Relaxed surfaces of Sn3I5Cl4Al (P-3)

Miller indices refer to the conventional cell with roughly a = 7.9 Å, c = 18.9 Å. A slab's termination, or an adsorbate's site, needn't be the most stable one. Unless it was free, the lattice is the bulk crystal's, which may come from another functional.

A (0001) slab (2 Al, 8 Cl, 10 I and 6 Sn atoms), relaxed in r2SCAN:
26
Lattice="7.9339 0 0 -3.967 6.871 0 0 0 30.0456" pbc="T T F"
Cl 2.936 0.507 7.133
Cl 6.027 2.289 7.133
Cl 2.938 4.075 7.133
Al 3.967 2.29 7.575
I 0 0 9.59
I 0 4.581 9.589
Cl 3.967 2.29 9.914
Sn 1.201 2.291 11.367
Sn -2.583 4.686 11.367
Sn 1.382 6.765 11.367
I -1.226 2.293 13.208
I 2.594 4.663 13.208
I -1.368 6.786 13.208
I 5.335 0.085 16.837
I 1.373 2.208 16.837
I 5.193 4.578 16.837
Sn 2.585 0.106 18.679
Sn 6.55 2.185 18.679
Sn 2.766 4.58 18.679
Cl 0 4.581 20.132
I 0 0 20.455
I 3.967 2.29 20.457
Al 0 4.581 22.471
Cl 1.029 2.796 22.913
Cl -2.06 4.582 22.913
Cl 1.031 6.364 22.913

A (0001) slab (2 Al, 8 Cl, 10 I and 6 Sn atoms), relaxed in r2SCAN:
26
Lattice="7.9339 0 0 -3.967 6.871 0 0 0 29.3024" pbc="T T F"
I 5.339 0.082 7.14
I 1.369 2.206 7.14
I 5.193 4.582 7.14
Sn 2.584 0.107 8.982
Sn 6.549 2.185 8.982
Sn 2.768 4.579 8.982
Cl 0 4.581 10.433
I 0 0 10.737
I 3.967 2.29 10.779
Al 0 4.581 12.772
Cl 0.869 2.712 13.211
Cl -2.053 4.762 13.211
Cl 1.184 6.267 13.211
Cl 2.783 0.604 16.091
Cl 6.02 2.109 16.091
Cl 3.098 4.159 16.091
Al 3.967 2.29 16.531
I 0 4.581 18.523
I 0 0 18.565
Cl 3.967 2.29 18.87
Sn 1.199 2.292 20.321
Sn -2.582 4.686 20.321
Sn 1.383 6.764 20.321
I -1.227 2.289 22.162
I 2.598 4.665 22.162
I -1.372 6.789 22.162

A (10-10) slab (4 Al, 16 Cl, 20 I and 12 Sn atoms), relaxed in r2SCAN with the first 24 atoms held:
52
Lattice="7.9339 0 0 0 18.646 0 0 0 28.022" pbc="T T F"
I 0 5.451 11.721
Al 0 11.203 11.721
Cl 0 13.541 11.721
Sn 5.166 14.993 11.719
I 2.74 16.834 11.722
I 5.336 1.812 11.805
Sn 2.582 3.653 11.826
Cl 2.053 10.763 11.902
Cl 6.75 10.763 13.407
I 1.372 1.812 13.929
Sn 6.551 3.653 13.904
I 3.967 5.409 14.011
I 3.967 13.237 14.011
Sn 1.383 14.993 14.118
I 6.562 16.834 14.093
Cl 1.184 7.883 14.615
Cl 5.881 7.883 16.12
Sn 5.352 14.993 16.196
I 2.598 16.834 16.217
I 5.193 1.812 16.3
Sn 2.768 3.653 16.303
Cl 0 5.105 16.301
Al 0 7.443 16.301
I 0 13.195 16.301
I 7.914 13.453 6.963
Sn 5.312 15.068 7.227
I 2.622 16.934 7.305
Cl 3.776 7.895 7.427
Cl 6.777 6.226 8.217
Al 4.772 6.828 8.927
Sn 1.34 15.032 9.096
Cl 3.835 4.834 9.204
I 4.075 13.241 9.202
I 6.52 16.847 9.261
I 1.24 1.894 9.599
Sn 6.776 3.69 9.575
Cl 7.083 10.722 9.854
Cl 4.883 7.687 10.846
Cl 3.051 10.959 17.176
Cl 0.851 7.924 18.168
Sn 1.158 14.956 18.447
I 6.693 16.752 18.423
I 1.414 1.799 18.761
I 3.859 5.405 18.82
Cl 4.099 13.812 18.818
Sn 6.594 3.614 18.926
Al 3.162 11.818 19.095
Cl 1.157 12.42 19.805
Cl 4.158 10.751 20.595
I 5.312 1.712 20.717
Sn 2.621 3.578 20.795
I 0.02 5.193 21.059

A (01-11) slab (4 Al, 16 Cl, 20 I and 12 Sn atoms), relaxed in r2SCAN with the first 18 atoms held:
52
Lattice="7.9339 0 0 -3.967 19.8717 0 0 0 26.9203" pbc="T T F"
Cl 0 7.957 11.558
Al 3.967 14.471 11.599
I 6.562 0.704 11.877
Cl -1.914 14.122 11.921
Sn 2.768 6.596 12.061
Cl 0.869 11.21 12.351
Sn -2.584 18.856 12.538
I 5.193 4.867 12.695
I 0 17.172 13.044
Cl 2.783 14.642 13.333
I 3.967 9.074 13.587
I 2.598 1.439 13.871
Sn -1.385 7.424 14.308
Sn 1.385 19.575 14.487
I 1.369 5.689 14.924
I 3.967 17.925 15.208
Cl 5.151 12.357 15.462
I 0 9.827 15.751
I 0.117 6.444 7.164
I 2.56 18.509 7.365
Sn 2.656 4.855 7.874
Sn -2.974 16.646 8.322
I 5.403 3.155 8.492
I -0.132 15.427 8.808
I -1.69 19.258 8.975
I 3.967 7.224 9.054
Cl 1.305 9.994 9.055
Sn 6.641 5.527 9.64
Cl 3.222 13.559 9.841
Sn 0.968 17.923 9.833
Cl -1.99 10.468 10.3
I 1.506 3.914 10.416
Al 0.044 10.106 10.746
Cl 3.906 16.69 10.778
I 7.018 2.293 16.305
Sn 2.603 8.065 16.403
I 5.409 6.547 17.028
Sn 1.434 0.644 17.253
Al 4.904 12.291 17.55
I 2.939 3.101 17.834
Cl 1.091 19.411 17.874
Cl 3.995 10.299 18.022
Sn -1.143 9.137 18.396
Cl 3.787 13.804 18.457
Cl -1.099 12.01 18.579
Sn 5.654 1.852 19.074
I 1.298 7.37 19.053
Cl -1.48 17.506 19.108
Al 0.382 18.28 19.711
I 0.268 0.564 19.997
Cl 1.845 16.926 20.311
Cl 4.198 0.154 21.004

A (11-22) slab (6 Al, 24 Cl, 30 I and 18 Sn atoms), relaxed in r2SCAN with the first 36 atoms held:
78
Lattice="13.742 0 0 0 20.2638 0 0 0 24.8868" pbc="T T F"
Cl 9.583 9.147 10.157
I 6.871 6.531 10.326
I 2.29 6.569 10.309
Cl 11.452 6.25 10.445
Cl 13.138 9.27 10.446
Cl 7.475 12.547 10.79
Cl 9.161 15.567 10.792
I 4.581 15.248 10.927
I 0 15.286 10.911
Cl 4.762 9.556 11.119
Cl 11.03 12.67 11.08
Sn 2.292 17.372 11.327
Sn 6.764 17.443 11.496
Sn 11.557 17.444 11.498
Al 9.161 13.415 11.708
I 4.665 19.614 11.893
I 13.66 19.613 11.891
I 9.16 19.67 12.024
I 4.582 3.701 12.863
I 0.082 3.757 12.996
I 9.077 3.756 12.993
Al 4.581 9.956 13.179
Sn 2.185 5.926 13.389
Sn 6.978 5.927 13.391
Sn 11.45 5.998 13.56
Cl 2.712 10.7 13.807
Cl 8.98 13.814 13.768
I 0 8.084 13.976
I 9.161 8.122 13.959
Cl 4.581 7.803 14.095
Cl 6.267 10.823 14.097
Cl 0.604 14.1 14.441
Cl 2.29 17.12 14.442
I 6.871 16.84 14.561
I 11.452 16.801 14.578
Cl 4.159 14.223 14.73
Cl 0.523 11.301 7.229
I 7.002 13.916 7.375
Cl 11.622 7.97 7.476
Cl 4.087 11.272 7.527
I 11.295 13.863 7.515
Cl 2.302 14.225 7.538
Sn 9.158 15.802 7.944
Sn 4.734 15.88 7.978
Sn 13.56 15.872 7.97
Al 2.239 12.033 8.217
I 6.664 18.228 8.428
I 11.655 18.223 8.423
I 2.284 18.175 8.477
Al 11.454 8.37 9.542
I 2.205 2.181 9.627
I 6.952 2.194 9.581
I 11.452 2.16 9.763
Sn 0.06 4.168 9.935
Sn 9.101 4.165 9.928
Sn 4.578 4.389 9.959
Cl 2.073 12.191 10.318
Cl 11.669 11.18 14.569
Sn 9.164 18.981 14.928
Sn 4.641 19.205 14.959
Sn 13.682 19.203 14.952
I 2.29 0.947 15.124
I 6.79 0.912 15.306
I 11.537 0.925 15.26
Al 2.288 15 15.344
I 11.458 5.195 16.41
I 2.087 5.148 16.463
I 7.078 5.143 16.458
Al 11.503 11.337 16.67
Sn 0.182 7.498 16.917
Sn 9.008 7.49 16.909
Sn 4.584 7.568 16.943
Cl 11.44 9.145 17.349
I 2.447 9.507 17.372
Cl 9.655 12.098 17.36
Cl 2.12 15.401 17.411
I 6.74 9.454 17.512
Cl 13.219 12.069 17.658

A (0001) slab (4 Al, 16 Cl, 20 I and 12 Sn atoms), relaxed in r2SCAN with the first 26 atoms held:
52
Lattice="7.9339 0 0 -3.967 6.871 0 0 0 48.6916" pbc="T T F"
I 5.339 0.082 16.835
I 1.369 2.206 16.835
I 5.193 4.582 16.835
Sn 2.584 0.107 18.676
Sn 6.549 2.185 18.676
Sn 2.768 4.579 18.676
Cl 0 4.581 20.127
I 0 0 20.432
I 3.967 2.29 20.474
Al 0 4.581 22.466
Cl 0.869 2.712 22.906
Cl -2.053 4.762 22.906
Cl 1.184 6.267 22.906
Cl 2.783 0.604 25.786
Cl 6.02 2.109 25.786
Cl 3.098 4.159 25.786
Al 3.967 2.29 26.225
I 0 4.581 28.218
I 0 0 28.26
Cl 3.967 2.29 28.564
Sn 1.199 2.292 30.015
Sn -2.582 4.686 30.015
Sn 1.383 6.764 30.015
I -1.227 2.289 31.857
I 2.598 4.665 31.857
I -1.372 6.789 31.857
Cl 2.936 0.507 7.133
Cl 6.027 2.289 7.133
Cl 2.938 4.075 7.133
Al 3.967 2.29 7.575
I 0 0 9.59
I 0 4.581 9.589
Cl 3.967 2.29 9.914
Sn 1.201 2.291 11.367
Sn -2.583 4.686 11.367
Sn 1.382 6.765 11.367
I -1.226 2.293 13.208
I 2.594 4.663 13.208
I -1.368 6.786 13.208
I 5.335 0.085 35.483
I 1.373 2.208 35.483
I 5.193 4.578 35.483
Sn 2.585 0.106 37.325
Sn 6.55 2.185 37.325
Sn 2.766 4.58 37.325
Cl 0 4.581 38.778
I 0 0 39.101
I 3.967 2.29 39.103
Al 0 4.581 41.117
Cl 1.029 2.796 41.559
Cl -2.06 4.582 41.559
Cl 1.031 6.364 41.559
